Relaxed structures from a DFT study of these cases:
- Pd (Fm-3m)
- pseudomorphic Pd on Ta(100)

They can include metastable forms and reference structures, such as a clean host or a free molecule. Learned potentials proposed many of the starting structures, and made any amorphous part.

Whole layers (PdTa10), relaxed in r2SCAN+rVV10 with the first 2 atoms held:
11
Lattice="3.2942 0 0 0 3.2942 0 0 0 36.8" pbc="T T F"
Ta 0 0 2
Ta 1.647 1.647 3.647
Ta 0 0 5.257
Ta 1.647 1.647 6.949
Ta 0 0 8.586
Ta 1.647 1.647 10.23
Ta 0 0 11.885
Ta 1.647 1.647 13.557
Ta 0 0 15.175
Ta 1.647 1.647 16.791
Pd 0 0 18.222

Whole layers (PdTa10), relaxed in PBEsol with the first 2 atoms held:
11
Lattice="3.2815 0 0 0 3.2815 0 0 0 36.6579" pbc="T T F"
Ta 0 0 1.992
Ta 1.641 1.641 3.633
Ta 0 0 5.235
Ta 1.641 1.641 6.919
Ta 0 0 8.545
Ta 1.641 1.641 10.182
Ta 0 0 11.829
Ta 1.641 1.641 13.492
Ta 0 0 15.1
Ta 1.641 1.641 16.717
Pd 0 0 18.129

Whole layers (PdTa10), relaxed in rev-vdW-DF2 with the first 2 atoms held:
11
Lattice="3.3005 0 0 0 3.3005 0 0 0 36.8703" pbc="T T F"
Ta 0 0 2.004
Ta 1.65 1.65 3.654
Ta 0 0 5.268
Ta 1.65 1.65 6.96
Ta 0 0 8.597
Ta 1.65 1.65 10.243
Ta 0 0 11.898
Ta 1.65 1.65 13.573
Ta 0 0 15.192
Ta 1.65 1.65 16.812
Pd 0 0 18.252

Whole layers (PdTa10), relaxed in RPBE with the first 2 atoms held:
11
Lattice="3.3392 0 0 0 3.3392 0 0 0 37.3027" pbc="T T F"
Ta 0 0 2.027
Ta 1.67 1.67 3.697
Ta 0 0 5.33
Ta 1.67 1.67 7.042
Ta 0 0 8.699
Ta 1.67 1.67 10.367
Ta 0 0 12.043
Ta 1.67 1.67 13.736
Ta 0 0 15.378
Ta 1.67 1.67 17.006
Pd 0 0 18.482

Whole layers (Pd2Ta10), relaxed in r2SCAN+rVV10 with the first 2 atoms held:
12
Lattice="3.2942 0 0 0 3.2942 0 0 0 36.8" pbc="T T F"
Ta 0 0 2
Ta 1.647 1.647 3.647
Ta 0 0 5.257
Ta 1.647 1.647 6.95
Ta 0 0 8.585
Ta 1.647 1.647 10.226
Ta 0 0 11.896
Ta 1.647 1.647 13.539
Ta 0 0 15.135
Ta 1.647 1.647 16.844
Pd 0 0 18.125
Pd 1.647 1.647 19.545

Whole layers (Pd2Ta10), relaxed in PBEsol with the first 2 atoms held:
12
Lattice="3.2815 0 0 0 3.2815 0 0 0 36.6579" pbc="T T F"
Ta 0 0 1.992
Ta 1.641 1.641 3.633
Ta 0 0 5.234
Ta 1.641 1.641 6.92
Ta 0 0 8.543
Ta 1.64 1.64 10.175
Ta 3.281 3.281 11.836
Ta 1.64 1.64 13.473
Ta 3.28 3.28 15.062
Ta 1.64 1.64 16.768
Pd 3.28 3.28 18.045
Pd 1.64 1.64 19.45

Whole layers (Pd2Ta10), relaxed in rev-vdW-DF2 with the first 2 atoms held:
12
Lattice="3.3005 0 0 0 3.3005 0 0 0 36.8703" pbc="T T F"
Ta 0 0 2.004
Ta 1.65 1.65 3.654
Ta 0 0 5.267
Ta 1.65 1.65 6.962
Ta 3.3 3.3 8.595
Ta 1.649 1.649 10.238
Ta 3.299 3.299 11.907
Ta 1.648 1.648 13.556
Ta 3.298 3.298 15.156
Ta 1.647 1.647 16.867
Pd 3.297 3.297 18.157
Pd 1.646 1.646 19.593

Whole layers (Pd2Ta10), relaxed in RPBE with the first 2 atoms held:
12
Lattice="3.3392 0 0 0 3.3392 0 0 0 37.3027" pbc="T T F"
Ta 0 0 2.027
Ta 1.67 1.67 3.697
Ta 0 0 5.33
Ta 1.67 1.67 7.043
Ta 0 0 8.698
Ta 1.67 1.67 10.362
Ta 0 0 12.052
Ta 1.67 1.67 13.718
Ta 0 0 15.338
Ta 1.67 1.67 17.065
Pd 0 0 18.367
Pd 1.67 1.67 19.837

Whole layers (Pd3Ta10), relaxed in r2SCAN+rVV10 with the first 2 atoms held:
13
Lattice="3.2942 0 0 0 3.2942 0 0 0 36.8" pbc="T T F"
Ta 0 0 2
Ta 1.647 1.647 3.647
Ta 0 0 5.257
Ta 1.647 1.647 6.948
Ta 0 0 8.584
Ta 1.647 1.647 10.224
Ta 0 0 11.888
Ta 1.647 1.647 13.531
Ta 0 0 15.141
Ta 1.647 1.647 16.83
Pd 0 0 18.147
Pd 1.647 1.647 19.578
Pd 0 0 20.927

Whole layers (Pd3Ta10), relaxed in PBEsol with the first 2 atoms held:
13
Lattice="3.2815 0 0 0 3.2815 0 0 0 36.6579" pbc="T T F"
Ta 0 0 1.992
Ta 1.641 1.641 3.633
Ta 0 0 5.235
Ta 1.639 1.639 6.92
Ta 3.28 3.28 8.545
Ta 1.639 1.639 10.178
Ta 3.28 3.28 11.834
Ta 1.639 1.639 13.473
Ta 3.28 3.28 15.077
Ta 1.639 1.639 16.76
Pd 3.28 3.28 18.079
Pd 1.639 1.639 19.506
Pd 3.28 3.28 20.838

Whole layers (Pd3Ta10), relaxed in rev-vdW-DF2 with the first 2 atoms held:
13
Lattice="3.3005 0 0 0 3.3005 0 0 0 36.8703" pbc="T T F"
Ta 0 0 2.004
Ta 1.65 1.65 3.654
Ta 0 0 5.268
Ta 1.651 1.651 6.962
Ta 0.001 0.001 8.596
Ta 1.651 1.651 10.24
Ta 0.001 0.001 11.905
Ta 1.651 1.651 13.554
Ta 0.001 0.001 15.17
Ta 1.651 1.651 16.857
Pd 0.001 0.001 18.188
Pd 1.651 1.651 19.635
Pd 0.001 0.001 21.001

Whole layers (Pd3Ta10), relaxed in RPBE with the first 2 atoms held:
13
Lattice="3.3392 0 0 0 3.3392 0 0 0 37.3027" pbc="T T F"
Ta 0 0 2.027
Ta 1.67 1.67 3.697
Ta 0 0 5.33
Ta 1.67 1.67 7.043
Ta 0 0 8.7
Ta 1.67 1.67 10.365
Ta 0 0 12.05
Ta 1.67 1.67 13.719
Ta 0 0 15.352
Ta 1.67 1.67 17.058
Pd 0 0 18.401
Pd 1.67 1.67 19.874
Pd 0 0 21.277

Whole layers (PdTa10, net moment 0.9 μB), relaxed in r2SCAN+rVV10 with the first 2 atoms held:
11
Lattice="3.2942 0 0 0 3.2942 0 0 0 36.8" pbc="T T F"
Ta 0 0 2
Ta 1.647 1.647 3.647
Ta 0 0 5.256
Ta 1.647 1.647 6.951
Ta 0 0 8.578
Ta 1.647 1.647 10.217
Ta 0 0 11.909
Ta 1.647 1.647 13.495
Ta 0 0 15.063
Pd 1.647 1.647 16.704
Ta 0 0 18

Whole layers (PdTa10), relaxed in PBEsol with the first 2 atoms held:
11
Lattice="3.2815 0 0 0 3.2815 0 0 0 36.6579" pbc="T T F"
Ta 0 0 1.992
Ta 1.641 1.641 3.633
Ta 0 0 5.234
Ta 1.641 1.641 6.924
Ta 0 0 8.54
Ta 1.641 1.641 10.172
Ta 0 0 11.856
Ta 1.641 1.641 13.429
Ta 3.281 3.281 15.005
Pd 1.64 1.64 16.627
Ta 0 0 17.908

Whole layers (PdTa10), relaxed in rev-vdW-DF2 with the first 2 atoms held:
11
Lattice="3.3005 0 0 0 3.3005 0 0 0 36.8703" pbc="T T F"
Ta 0 0 2.004
Ta 1.65 1.65 3.654
Ta 0 0 5.266
Ta 1.65 1.65 6.965
Ta 0 0 8.591
Ta 1.65 1.65 10.232
Ta 0 0 11.926
Ta 1.65 1.65 13.511
Ta 0 0 15.094
Pd 1.649 1.649 16.733
Ta 0 0 18.03

Whole layers (PdTa10, net moment 0.6 μB), relaxed in RPBE with the first 2 atoms held:
11
Lattice="3.3392 0 0 0 3.3392 0 0 0 37.3027" pbc="T T F"
Ta 0 0 2.027
Ta 1.67 1.67 3.697
Ta 0 0 5.329
Ta 1.67 1.67 7.045
Ta 0 0 8.693
Ta 1.67 1.67 10.355
Ta 0 0 12.069
Ta 1.67 1.67 13.676
Ta 0 0 15.265
Pd 1.67 1.67 16.949
Ta 0 0 18.231
